Relaxed crystal structures

Li4BaBi2 (R-3m), relaxed in HSEsol:
{"group": "R-3m", "cell": {"a": 4.818, "c": 26.38}, "sites": [["Li", "6c", 0, 0, 0.1371], ["Li", "6c", 0, 0, 0.4347], ["Ba", "3a", 0, 0, 0], ["Bi", "6c", 0, 0, 0.2455]]}

NaBaBi (P-62m), relaxed in HSEsol:
{"group": "P-62m", "cell": {"a": 8.562, "c": 5.085}, "sites": [["Ba", "3g", 0.5823, 0, 0.5], ["Na", "3f", 0.2407, 0, 0], ["Bi", "2c", "1/3", "2/3", 0], ["Bi", "1b", 0, 0, 0.5]]}

LiBaSb (P-62m), relaxed in HSEsol:
{"group": "P-62m", "cell": {"a": 8.119, "c": 4.926}, "sites": [["Ba", "3g", 0.577, 0, 0.5], ["Li", "3f", 0.2363, 0, 0], ["Sb", "2c", "1/3", "2/3", 0], ["Sb", "1b", 0, 0, 0.5]]}

LiBaSb (P4/nmm), relaxed in HSEsol:
{"group": "P4/nmm", "origin": 2, "cell": {"a": 4.901, "c": 7.51}, "sites": [["Li", "2a", 0.75, 0.25, 0], ["Sb", "2c", 0.25, 0.25, 0.2086], ["Ba", "2c", 0.25, 0.25, 0.687]]}

LiBaSb (P-6m2), relaxed in HSEsol:
{"group": "P-6m2", "cell": {"a": 4.762, "c": 4.728}, "sites": [["Ba", "1a", 0, 0, 0], ["Sb", "1d", "1/3", "2/3", 0.5], ["Li", "1f", "2/3", "1/3", 0.5]]}

LiBaSb (P-6m2), relaxed in HSEsol:
{"group": "P-6m2", "cell": {"a": 4.842, "c": 13.711}, "sites": [["Ba", "1a", 0, 0, 0], ["Ba", "2g", 0, 0, 0.3354], ["Sb", "2h", "1/3", "2/3", 0.1701], ["Li", "2i", "2/3", "1/3", 0.1746], ["Sb", "1f", "2/3", "1/3", 0.5], ["Li", "1d", "1/3", "2/3", 0.5]]}

LiBaSb (I41md), relaxed in HSEsol:
{"group": "I4_1md", "cell": {"a": 4.748, "c": 16.493}, "sites": [["Ba", "4a", 0, 0, 0], ["Sb", "4a", 0, 0, 0.4171], ["Li", "4a", 0, 0, 0.5842]]}

Li5Ba2Sb3 (R3m), relaxed in HSEsol:
{"group": "R3m", "cell": {"a": 4.745, "c": 40.137}, "sites": [["Sb", "3a", 0, 0, 0], ["Sb", "3a", 0, 0, 0.1168], ["Sb", "3a", 0, 0, 0.5653], ["Ba", "3a", 0, 0, 0.7251], ["Ba", "3a", 0, 0, 0.8414], ["Li", "3a", 0, 0, 0.325], ["Li", "3a", 0, 0, 0.4514], ["Li", "3a", 0, 0, 0.2399], ["Li", "3a", 0, 0, 0.9302], ["Li", "3a", 0, 0, 0.6353]]}

LiBaSb (Amm2), relaxed in HSEsol:
{"group": "Amm2", "cell": {"a": 4.853, "b": 4.828, "c": 23.445}, "sites": [["Li", "2b", 0.5, 0, 0], ["Li", "2a", 0, 0, 0.5005], ["Li", "2a", 0, 0, 0.1757], ["Sb", "2a", 0, 0, 0.0623], ["Sb", "2b", 0.5, 0, 0.4297], ["Sb", "2a", 0, 0, 0.7377], ["Ba", "2a", 0, 0, 0.8984], ["Ba", "2b", 0.5, 0, 0.6102], ["Ba", "2b", 0.5, 0, 0.2805]]}

BaMg2Bi2 (P-3m1), relaxed in HSEsol:
{"group": "P-3m1", "cell": {"a": 4.838, "c": 8.198}, "sites": [["Ba", "1a", 0, 0, 0], ["Mg", "2d", "1/3", "2/3", 0.6231], ["Bi", "2d", "1/3", "2/3", 0.2638]]}
